Relaxed structures from a DFT study of interstitial H near the interface of amorphous HfO2 on amorphous InGaZn4O7

They can include metastable forms and reference structures, such as a clean host or a free molecule. Learned potentials proposed many of the starting structures, and made any amorphous part.

A periodic cell (Ga11HHf40In11O157Zn44, charge +1), relaxed in r2SCAN:
264
Lattice="11 0 0 0 11 0 0 0 26.5684" pbc="T T T"
O 4.382 8.598 0.177
O 10.948 7.101 0.556
O 2.935 6.47 0.668
In 1.443 2.49 0.829
O 6.777 8.945 0.896
O 9.706 9.473 0.877
Zn 0.147 10.759 1.049
Zn 7.341 7.082 1.109
O 6.168 5.529 1.327
Zn 5.918 1.761 1.406
O 1.262 4.45 1.449
Zn 2.82 8.337 1.443
O 1.835 9.933 1.54
O 5.153 10.955 1.524
In 7.979 10.479 1.594
O 10.84 1.546 2.031
Zn 4.418 6.011 1.951
Zn 3.31 0.039 2.144
Zn 10.152 7.907 2.166
O 7.793 1.386 2.373
Zn 5.49 9.124 2.429
O 2.612 1.84 2.455
O 5.428 3.191 2.592
O 8.891 4.098 2.7
Zn 6.922 4.351 2.699
Ga 9.289 2.332 2.793
O 8.418 7.24 2.792
O 4.234 7.763 2.931
Zn 1.426 5.13 3.183
O 3.423 5.369 3.556
O 6.986 9.883 3.592
Zn 0.983 1.814 3.7
In 3.732 3.18 3.7
O 0.114 6.5 3.661
O 10.23 9.177 3.918
O 3.977 10.592 4.014
In 9.04 5.703 4.121
Zn 5.781 0.224 4.37
O 1.712 3.502 4.423
O 9.964 1.881 4.537
Zn 8.238 8.715 4.477
O 7.081 4.899 4.635
Ga 3.447 6.955 4.59
O 2.156 8.369 4.561
H 5.582 7.801 4.748
Zn 10.143 10.948 4.734
Ga 0.374 7.966 4.763
O 5.022 2.071 5.037
O 1.26 0.286 5.093
Ga 2.734 10.034 5.166
Zn 6.367 3.359 5.457
O 5.122 7.469 5.538
O 8.264 7.207 5.697
Zn 1.058 4.689 5.869
O 10.06 4.979 5.869
Zn 9.573 3.078 6.112
O 8.878 10.382 6.098
O 2.464 6.106 6.153
Zn 6.633 6.075 6.213
O 5.998 10.859 6.385
Ga 1.182 1.363 6.63
O 0.118 7.945 6.584
O 7.768 2.435 6.735
Zn 4.675 1.326 6.768
Ga 7.687 0.511 6.932
O 0.492 3.025 6.917
O 5.37 4.564 6.883
Zn 5.301 9.076 6.933
O 3.304 9.461 6.881
In 9.493 6.601 7.341
O 2.853 1.101 7.372
Zn 10.205 9.594 7.379
Zn 3.697 5.284 7.499
Zn 1.995 7.706 7.558
O 0.051 0.36 7.687
O 7.659 5.533 7.998
In 6.593 3.664 8.43
O 6.261 8.295 8.39
O 5.22 2.046 8.505
Ga 2.681 10.48 8.482
O 7.671 0.272 8.741
Zn 0.637 3.906 8.708
O 10.728 5.61 8.725
O 3.463 6.903 8.736
O 9.381 8.418 8.741
O 1.425 9.158 8.82
O 2.604 4.171 8.882
Zn 3.314 2.384 9.216
Ga 0.239 0.965 9.428
Zn 5.75 0.564 9.628
In 6.756 6.49 9.635
O 4.202 10.253 9.609
Zn 4.557 8.306 9.695
O 2.049 0.827 9.81
O 10.668 2.635 9.806
In 7.702 9.37 9.83
O 5.347 4.944 10.036
In 10.923 8.99 10.308
Zn 8.288 1.378 10.429
O 7.376 3.148 10.409
In 3.281 5.572 10.423
O 10.082 10.939 10.367
Ga 10.318 5.951 10.464
O 8.472 6.132 10.872
O 6.24 8.076 10.918
O 4.069 2.156 11.044
O 0.569 7.161 11.034
O 6.921 0.041 11.103
Zn 5.578 3.398 11.37
In 3.338 0.042 11.54
O 8.998 8.903 11.506
Zn 8.463 4.287 11.63
O 3.758 7.354 11.553
O 10.488 4.588 11.716
Zn 10.772 2.652 11.768
O 1.562 9.907 11.926
Zn 2.049 8.055 12.123
O 2.423 4.732 12.153
O 9.096 1.633 12.305
Zn 9.453 10.669 12.259
Zn 2.752 2.724 12.411
Zn 8.306 7.42 12.532
Ga 5.191 8.027 12.595
O 4.756 9.829 12.603
O 1.032 1.885 12.965
Zn 6.43 10.828 12.959
Zn 0.602 5.487 13.08
O 5.156 4.019 13.191
O 6.55 7.017 13.392
O 3.713 0.991 13.456
O 8.209 4.126 13.546
O 1.462 7.158 13.717
Zn 1.062 10.896 13.7
O 6.567 1.639 13.82
Zn 3.506 5.003 13.802
Ga 8.297 2.301 13.889
O 9.572 6.684 13.862
O 10.227 9.99 13.885
Zn 6.512 5.096 13.96
Zn 10.772 8.136 14.306
O 7.189 9.578 14.267
O 2.935 3.188 14.431
O 10.949 4.305 14.626
O 4.52 8.148 14.606
Zn 4.086 10.288 14.577
Hf 4.817 2.231 14.702
O 2.216 9.737 14.877
Hf 1.104 2.694 15.003
O 9.359 1.548 15.191
Hf 9.29 5.278 15.333
Hf 2.591 7.724 15.402
Hf 8.762 10.315 15.38
O 3.069 5.758 15.508
Hf 6.526 7.841 15.513
O 0.99 0.844 15.587
O 7.272 5.896 15.6
O 4.768 0.674 16.011
O 5.072 3.771 16.053
O 0.651 7.92 16.118
O 8.475 8.34 16.116
O 8.202 3.76 16.211
O 7.549 0.462 16.532
O 10.268 9.984 16.627
O 1.807 3.306 16.822
Hf 1.331 10.272 16.866
O 5.387 6.571 17.001
O 5.854 9.104 16.964
O 9.822 6.017 17.122
Hf 8.742 2.073 17.221
Hf 3.364 4.62 17.191
O 2.918 8.758 17.17
Hf 6.599 4.706 17.368
Hf 10.124 8.017 17.469
Hf 5.853 0.061 17.661
O 1.951 0.694 18.08
O 10.241 3.502 18.066
Hf 4.481 7.909 18.186
O 10.155 1.015 18.294
O 7.238 2.846 18.316
O 2.989 6.233 18.368
Hf 0.899 2.291 18.523
O 4.895 4.26 18.52
O 0.374 9.356 18.631
O 7.68 5.792 18.73
O 8.767 8.642 18.921
O 7.487 0.262 19.003
O 4.745 9.863 18.962
O 5.089 1.477 19.207
O 2.32 3.797 19.212
Hf 9.559 5.099 19.187
O 0.271 6.811 19.315
Hf 9.35 10.59 19.565
O 5.629 7.403 19.837
Hf 4.187 3.213 20.105
Hf 1.827 5.657 20.116
Hf 7.197 1.967 20.307
Hf 7.656 7.678 20.303
O 8.637 3.614 20.377
Hf 1.063 8.758 20.386
O 0.62 1.982 20.521
O 2.388 10.297 20.562
Hf 4.349 10.949 20.554
O 10.932 4.652 20.746
O 2.722 7.548 20.675
O 8.969 1.099 20.846
O 8.962 6.378 20.943
O 10.863 10.321 21.047
O 5.897 3.391 21.117
O 3.327 1.649 21.183
O 3.567 4.975 21.211
O 8.336 9.497 21.288
O 6.154 0.498 21.433
Hf 9.995 2.72 21.571
Hf 4.683 7.346 21.679
Hf 1.575 0.702 21.84
O 4.698 9.418 21.887
O 10.941 7.954 22.066
O 6.699 7.961 22.171
O 1.392 5.901 22.333
Hf 10.203 5.873 22.478
O 7.855 2.508 22.683
O 5.74 5.856 22.661
Hf 6.573 10.018 22.721
Hf 9.875 9.844 22.848
O 10.826 1.122 22.948
O 1.721 3.216 22.943
Hf 6.537 4.038 22.981
O 1.611 9.699 22.998
O 10.29 3.913 23.208
Hf 2.943 4.64 23.156
O 3.569 7.27 23.375
O 8.269 5.458 23.452
Hf 1.54 7.686 23.453
O 4.617 3.447 23.633
O 8.268 10.851 23.575
O 2.361 0.965 23.781
O 8.828 8.234 23.785
Hf 7.097 7.048 24.102
O 5.714 0.559 24.242
Hf 0.522 2.449 24.48
O 10.963 6.698 24.489
O 6.021 8.854 24.517
Hf 7.753 1.484 24.658
O 10.764 9.658 24.744
Hf 4.048 1.858 24.859
Zn 9.123 4.12 24.906
O 2.47 5.655 24.871
O 7.167 3.549 24.984
Hf 1.822 10.409 24.992
O 9.535 2.068 25.119
O 5.588 6.093 25.275
O 2.142 8.396 25.282
Hf 3.909 7.154 25.479
O 2.379 2.893 25.57
Hf 9.842 8.075 25.641
O 10.97 4.088 25.732
O 3.645 10.998 25.775
O 8.184 6.971 25.916
O 0.807 0.855 26.057
Hf 5.546 10.166 26.057
O 7.254 0.398 26.348
Zn 5.889 4.377 26.271
O 5.081 2.586 26.39
Hf 1.077 5.629 26.385

A periodic cell (Ga11HHf40In11O157Zn44, charge +1), relaxed in r2SCAN:
264
Lattice="11 0 0 0 11 0 0 0 26.5684" pbc="T T T"
O 4.351 8.61 0.225
O 0.018 7.167 0.56
O 2.935 6.52 0.654
In 1.467 2.503 0.829
O 6.757 8.954 0.888
O 9.685 9.493 0.854
Zn 2.482 8.407 0.987
Zn 0.074 10.835 1.008
Zn 7.324 7.094 1.123
O 6.144 5.546 1.324
Zn 5.918 1.773 1.416
O 1.274 4.469 1.429
O 1.756 10.008 1.541
O 5.14 10.966 1.526
In 7.955 10.488 1.598
O 10.84 1.591 2.01
Zn 4.404 6.138 1.972
Zn 3.294 0.016 2.155
Zn 10.162 7.935 2.171
O 7.799 1.42 2.327
Zn 5.457 9.136 2.439
O 2.616 1.837 2.454
O 5.439 3.197 2.604
O 8.886 4.126 2.69
Zn 6.906 4.395 2.708
Ga 9.285 2.361 2.779
O 8.431 7.255 2.783
Zn 1.42 5.141 3.173
O 4.577 7.655 3.194
O 3.387 5.378 3.55
O 7.035 9.935 3.575
Zn 0.982 1.81 3.697
In 3.729 3.199 3.689
O 0.112 6.502 3.654
O 10.254 9.175 3.906
O 3.994 10.574 4.001
In 9.054 5.711 4.123
Zn 5.795 0.241 4.354
O 1.707 3.501 4.417
Zn 8.228 8.697 4.444
O 9.965 1.877 4.517
O 2.194 8.337 4.543
O 7.101 4.894 4.648
Ga 3.49 6.925 4.64
Zn 10.143 10.942 4.721
H 5.507 7.673 4.757
Ga 0.401 7.964 4.752
O 5.015 2.07 5.03
O 1.279 0.273 5.088
Ga 2.753 10.008 5.155
Zn 6.364 3.355 5.449
O 8.304 7.208 5.684
O 5.178 7.43 5.658
Zn 1.076 4.676 5.876
O 10.082 4.974 5.869
Zn 9.588 3.076 6.102
O 8.91 10.388 6.111
O 2.49 6.095 6.207
Zn 6.659 6.072 6.223
O 6.03 10.874 6.368
Ga 1.197 1.347 6.627
O 0.147 7.937 6.572
O 7.785 2.436 6.732
Zn 4.686 1.321 6.762
Ga 7.715 0.516 6.935
O 0.501 3.006 6.917
O 5.385 4.539 6.891
Zn 5.378 9.082 6.858
O 3.335 9.451 6.872
In 9.519 6.595 7.338
O 2.867 1.098 7.38
Zn 10.23 9.578 7.377
Zn 3.724 5.252 7.536
Zn 2.019 7.686 7.559
O 0.093 0.33 7.699
O 7.674 5.529 7.996
In 6.616 3.64 8.42
O 6.351 8.319 8.355
O 5.238 2.027 8.498
Ga 2.689 10.467 8.465
O 7.702 0.273 8.746
Zn 0.653 3.885 8.712
O 10.733 5.586 8.734
O 9.424 8.399 8.746
O 3.494 6.903 8.823
O 1.46 9.123 8.819
O 2.624 4.152 8.881
Zn 3.332 2.361 9.219
Ga 0.254 0.939 9.44
Zn 4.643 8.342 9.505
Zn 5.758 0.563 9.638
In 6.763 6.452 9.642
O 4.218 10.247 9.582
O 2.062 0.793 9.823
O 10.69 2.611 9.812
In 7.726 9.35 9.807
O 5.354 4.9 10.019
In 10.968 8.96 10.325
Zn 8.289 1.357 10.432
O 7.388 3.129 10.404
O 10.113 10.895 10.381
In 3.297 5.525 10.46
Ga 10.316 5.924 10.472
O 8.464 6.126 10.884
O 6.086 8.009 10.869
O 4.101 2.099 11.037
O 0.577 7.122 11.057
O 6.922 10.992 11.098
Zn 5.592 3.366 11.367
O 8.965 8.872 11.499
In 3.338 10.992 11.53
Zn 8.443 4.273 11.644
O 10.444 4.56 11.726
Zn 10.783 2.634 11.775
O 1.587 9.809 11.91
O 3.726 6.939 12.04
O 2.311 4.6 12.081
Zn 2.076 7.973 12.18
O 9.094 1.61 12.296
Zn 9.429 10.638 12.252
Zn 2.76 2.667 12.398
Zn 8.321 7.399 12.559
Ga 5.178 7.962 12.601
O 4.727 9.755 12.577
Zn 6.393 10.79 12.95
O 1.03 1.825 12.965
Zn 0.567 5.457 13.088
O 5.15 4.019 13.162
O 6.567 7.025 13.415
O 3.715 0.948 13.452
O 8.189 4.109 13.56
Zn 3.487 5.099 13.633
Zn 1.054 10.87 13.693
O 6.549 1.622 13.783
O 1.405 7.122 13.774
Ga 8.281 2.279 13.872
O 9.57 6.663 13.881
O 10.22 9.973 13.878
Zn 6.491 5.089 13.977
Zn 10.759 8.126 14.34
O 7.178 9.586 14.278
O 2.954 3.206 14.397
O 10.935 4.269 14.636
Zn 4.084 10.268 14.597
Hf 4.812 2.236 14.68
O 4.532 8.203 14.694
O 2.194 9.721 14.872
Hf 1.136 2.689 14.984
O 9.329 1.526 15.184
Hf 9.286 5.261 15.349
O 3.113 5.757 15.433
Hf 2.589 7.716 15.421
Hf 8.754 10.325 15.374
Hf 6.519 7.843 15.533
O 0.992 0.852 15.598
O 7.269 5.893 15.613
O 4.766 0.684 16.012
O 5.102 3.766 16.034
O 8.477 8.343 16.116
O 8.2 3.755 16.225
O 0.656 7.935 16.161
O 7.539 0.46 16.541
O 10.261 9.995 16.625
O 1.83 3.312 16.808
Hf 1.321 10.274 16.869
O 5.377 6.568 17.013
O 5.876 9.1 17.008
Hf 3.385 4.63 17.117
O 9.821 6.024 17.131
Hf 8.73 2.066 17.224
O 2.914 8.775 17.183
Hf 6.599 4.708 17.373
Hf 10.107 8.03 17.473
Hf 5.846 0.066 17.662
O 1.946 0.697 18.086
O 10.243 3.512 18.069
Hf 4.471 7.918 18.196
O 10.15 1.026 18.298
O 7.237 2.851 18.328
O 2.967 6.223 18.312
Hf 0.904 2.304 18.512
O 4.88 4.263 18.497
O 7.678 5.795 18.735
O 0.341 9.384 18.651
O 8.752 8.656 18.925
O 7.487 0.275 19.01
O 4.727 9.876 18.965
O 5.088 1.487 19.211
O 2.305 3.796 19.222
Hf 9.553 5.104 19.184
O 0.276 6.84 19.33
Hf 9.354 10.6 19.564
O 5.633 7.418 19.844
Hf 4.178 3.224 20.085
Hf 1.841 5.671 20.077
Hf 7.191 1.974 20.315
Hf 7.653 7.698 20.314
O 8.634 3.623 20.381
Hf 1.058 8.759 20.385
O 0.611 1.991 20.515
Hf 4.338 10.965 20.549
O 2.751 7.563 20.605
O 2.379 10.304 20.557
O 10.933 4.67 20.747
O 8.965 1.104 20.858
O 8.964 6.395 20.941
O 5.885 3.408 21.11
O 10.863 10.331 21.059
O 3.312 1.664 21.171
O 3.563 4.999 21.197
O 8.335 9.504 21.295
O 6.145 0.503 21.439
Hf 9.993 2.727 21.565
Hf 4.671 7.368 21.673
Hf 1.566 0.71 21.824
O 4.685 9.436 21.885
O 10.932 7.978 22.09
O 6.688 7.98 22.187
O 1.398 5.951 22.329
Hf 10.216 5.878 22.454
O 7.83 2.517 22.683
O 5.709 5.873 22.669
Hf 6.532 10.037 22.742
Hf 9.842 9.869 22.84
O 1.71 3.267 22.947
O 10.825 1.135 22.954
Hf 6.522 4.054 22.975
O 1.647 9.709 23.001
Hf 2.948 4.673 23.142
O 10.274 3.926 23.2
O 8.257 5.475 23.437
O 3.549 7.334 23.372
Hf 1.512 7.711 23.49
O 4.606 3.457 23.627
O 8.241 10.869 23.58
O 2.363 1.004 23.759
O 8.796 8.273 23.815
Hf 7.102 7.055 24.105
O 5.689 0.547 24.241
Hf 0.509 2.487 24.472
O 10.952 6.71 24.51
O 5.926 8.815 24.542
Hf 7.737 1.504 24.664
O 10.773 9.655 24.722
Hf 4.04 1.877 24.856
Zn 9.103 4.146 24.898
O 2.492 5.706 24.864
O 7.15 3.567 24.981
Hf 1.804 10.462 24.96
O 9.517 2.093 25.113
O 5.598 6.083 25.277
O 2.136 8.442 25.337
Hf 3.972 7.189 25.442
O 2.375 2.925 25.565
O 10.954 4.121 25.717
Hf 9.827 8.098 25.654
O 3.616 0.014 25.779
O 8.19 6.967 25.928
O 0.784 0.899 26.022
Hf 5.523 10.175 26.077
O 7.237 0.397 26.337
Zn 5.889 4.376 26.302
O 5.079 2.584 26.389
Hf 1.084 5.641 26.366

A periodic cell (Ga11HHf40In11O157Zn44, net moment 1 μB), relaxed in r2SCAN:
264
Lattice="11 0 0 0 11 0 0 0 26.5684" pbc="T T T"
O 4.386 8.587 0.135
O 10.925 7.088 0.548
O 2.928 6.457 0.658
In 1.448 2.495 0.853
Zn 7.12 7.045 0.852
O 9.706 9.46 0.888
O 6.754 8.928 0.951
Zn 0.138 10.77 1.057
O 6.108 5.485 1.301
Zn 5.881 1.765 1.45
O 1.264 4.461 1.476
Zn 2.857 8.343 1.461
O 1.847 9.938 1.483
O 5.167 10.943 1.535
In 7.982 10.473 1.612
O 10.831 1.551 2.032
Zn 4.372 5.971 1.982
Zn 3.31 0.041 2.156
Zn 10.217 7.947 2.182
O 7.769 1.387 2.378
O 2.614 1.839 2.48
O 5.387 3.217 2.59
O 8.39 7.077 2.571
Zn 5.49 9.137 2.551
O 8.88 4.097 2.702
Zn 6.906 4.349 2.699
Ga 9.274 2.327 2.809
O 4.22 7.762 2.881
H 7.85 7.742 3.025
Zn 1.434 5.16 3.223
O 3.417 5.394 3.617
O 0.054 6.522 3.615
O 7.069 9.846 3.627
Zn 0.975 1.841 3.714
In 3.726 3.195 3.76
O 10.203 9.156 3.923
O 4.017 10.539 3.999
In 9.052 5.659 4.167
Zn 5.812 0.236 4.37
O 1.695 3.522 4.439
O 9.966 1.871 4.541
O 7.077 4.906 4.618
Ga 3.597 7.012 4.633
O 2.17 8.345 4.555
Zn 10.221 10.941 4.737
Ga 0.382 7.952 4.765
O 5.047 2.045 5.032
Zn 8.21 8.992 4.951
O 1.288 0.29 5.096
Ga 2.751 10.011 5.161
Zn 6.377 3.366 5.482
O 8.3 7.21 5.62
O 5.059 7.386 5.697
Zn 1.079 4.698 5.933
O 10.07 4.97 5.892
Zn 9.601 3.065 6.146
Zn 6.516 6.143 6.12
O 2.416 6.109 6.242
O 8.945 10.398 6.158
O 6.061 10.833 6.365
Ga 1.215 1.379 6.638
O 0.101 7.924 6.572
O 7.792 2.438 6.737
Zn 4.71 1.295 6.773
Zn 5.351 8.982 6.753
O 0.502 3.027 6.938
O 5.35 4.496 6.876
O 3.303 9.478 6.884
Ga 7.711 0.538 6.967
In 9.472 6.593 7.347
O 2.878 1.121 7.39
Zn 3.717 5.3 7.494
Zn 2.011 7.68 7.546
Zn 10.358 9.575 7.463
O 0.064 0.392 7.692
O 7.623 5.562 7.941
O 6.363 8.358 8.342
In 6.594 3.663 8.422
O 5.246 2.014 8.508
Ga 2.677 10.476 8.466
Zn 0.66 3.906 8.737
O 10.698 5.584 8.743
O 7.717 0.292 8.769
O 3.473 6.931 8.846
O 9.423 8.403 8.759
O 1.381 9.16 8.766
O 2.624 4.163 8.885
Zn 3.336 2.373 9.209
Ga 0.242 0.962 9.447
Zn 4.653 8.367 9.45
Zn 5.752 0.553 9.65
In 6.748 6.471 9.61
O 4.194 10.256 9.599
O 2.049 0.798 9.825
O 10.68 2.631 9.831
In 7.729 9.358 9.8
O 5.345 4.914 10.025
Zn 8.275 1.383 10.437
O 7.374 3.147 10.419
In 10.966 8.967 10.359
O 10.118 10.905 10.394
In 3.288 5.531 10.452
Ga 10.3 5.935 10.477
O 8.444 6.142 10.881
O 6.061 8.016 10.859
O 4.083 2.111 11.045
O 0.579 7.12 11.066
O 6.92 10.997 11.111
Zn 5.577 3.379 11.365
In 3.33 0.003 11.532
O 8.957 8.882 11.511
Zn 8.423 4.291 11.646
O 10.421 4.576 11.743
Zn 10.771 2.65 11.788
O 1.589 9.799 11.916
O 2.285 4.608 12.083
O 3.726 6.892 12.115
Zn 2.087 7.963 12.183
O 9.084 1.623 12.305
Zn 9.402 10.653 12.252
Zn 2.744 2.684 12.397
Zn 8.306 7.399 12.55
Ga 5.178 7.964 12.571
O 4.709 9.752 12.592
O 1.02 1.833 12.98
Zn 6.377 10.794 12.953
Zn 0.578 5.458 13.08
O 5.144 4.022 13.173
O 6.552 7.04 13.422
O 3.707 0.952 13.466
O 8.182 4.122 13.574
Zn 3.492 5.141 13.61
Zn 1.043 10.883 13.694
O 6.54 1.626 13.796
O 1.388 7.134 13.781
Ga 8.268 2.29 13.874
O 9.548 6.678 13.889
O 10.209 9.99 13.88
Zn 6.48 5.1 13.977
Zn 10.744 8.139 14.328
O 7.158 9.596 14.291
O 2.951 3.224 14.399
O 10.934 4.282 14.646
Zn 4.075 10.273 14.604
Hf 4.801 2.247 14.681
O 4.516 8.222 14.734
O 2.177 9.739 14.883
Hf 1.138 2.706 14.991
O 9.311 1.537 15.19
Hf 9.276 5.267 15.341
O 3.104 5.768 15.438
Hf 2.577 7.726 15.42
Hf 8.74 10.336 15.373
Hf 6.506 7.852 15.529
O 0.977 0.872 15.615
O 7.257 5.901 15.617
O 4.758 0.695 16.024
O 5.101 3.775 16.044
O 8.466 8.352 16.114
O 8.193 3.767 16.238
O 0.641 7.95 16.158
O 7.529 0.467 16.549
O 10.242 10.007 16.626
O 1.837 3.321 16.821
Hf 1.303 10.281 16.867
O 5.366 6.562 17.018
O 5.872 9.1 17.019
Hf 3.388 4.644 17.118
O 9.807 6.026 17.129
Hf 8.727 2.071 17.226
O 2.893 8.775 17.194
Hf 6.593 4.715 17.376
Hf 10.091 8.033 17.461
Hf 5.836 0.068 17.667
O 1.94 0.692 18.095
O 10.245 3.513 18.07
Hf 4.461 7.921 18.19
O 10.145 1.03 18.301
O 7.235 2.856 18.335
O 2.965 6.224 18.329
Hf 0.903 2.299 18.519
O 4.879 4.263 18.506
O 0.321 9.383 18.646
O 7.673 5.815 18.749
O 8.74 8.655 18.916
O 7.481 0.274 19.013
O 4.721 9.872 18.974
O 5.078 1.481 19.213
O 2.302 3.787 19.241
Hf 9.556 5.103 19.186
O 0.275 6.827 19.323
Hf 9.349 10.595 19.564
O 5.613 7.4 19.832
Hf 4.176 3.216 20.087
Hf 1.83 5.658 20.092
Hf 7.195 1.971 20.314
Hf 7.645 7.668 20.28
O 8.633 3.624 20.388
Hf 1.054 8.756 20.374
O 0.616 1.981 20.522
O 2.733 7.555 20.64
O 2.38 10.296 20.574
Hf 4.34 10.955 20.564
O 10.929 4.658 20.742
O 8.969 1.105 20.85
O 8.967 6.393 20.938
O 5.884 3.395 21.115
O 10.863 10.326 21.054
O 3.32 1.654 21.193
O 3.572 4.993 21.2
O 8.335 9.501 21.287
O 6.147 0.503 21.438
Hf 9.997 2.723 21.571
Hf 4.669 7.35 21.667
Hf 1.567 0.703 21.845
O 4.691 9.42 21.897
O 6.69 7.966 22.147
O 10.948 7.961 22.057
O 1.394 5.91 22.319
Hf 10.205 5.875 22.467
O 7.846 2.505 22.682
O 5.736 5.861 22.659
Hf 6.581 10.018 22.713
Hf 9.87 9.845 22.841
O 10.823 1.13 22.952
O 1.725 3.22 22.956
Hf 6.535 4.033 22.973
O 1.612 9.703 23.016
Hf 2.941 4.649 23.142
O 10.293 3.918 23.208
O 8.262 5.445 23.425
O 3.562 7.262 23.372
Hf 1.533 7.689 23.451
O 4.614 3.458 23.644
O 8.268 10.858 23.57
O 2.348 0.965 23.796
O 8.834 8.227 23.755
Hf 7.092 7.046 24.047
O 5.713 0.566 24.244
Hf 0.523 2.446 24.491
O 10.956 6.698 24.475
O 6.068 8.87 24.514
Hf 7.745 1.476 24.668
O 10.753 9.656 24.747
Hf 4.04 1.853 24.852
Zn 9.121 4.117 24.897
O 2.453 5.64 24.864
O 7.162 3.548 24.98
Hf 1.819 10.403 25.014
O 9.529 2.072 25.117
O 5.6 6.111 25.277
O 2.127 8.383 25.284
Hf 3.889 7.134 25.476
O 2.381 2.885 25.593
Hf 9.843 8.067 25.626
O 10.968 4.084 25.74
O 8.192 6.944 25.849
O 3.649 10.993 25.774
O 0.798 0.858 26.059
Hf 5.546 10.162 26.066
Zn 5.857 4.344 26.248
O 7.282 0.351 26.339
O 5.088 2.548 26.389
Hf 1.075 5.62 26.402
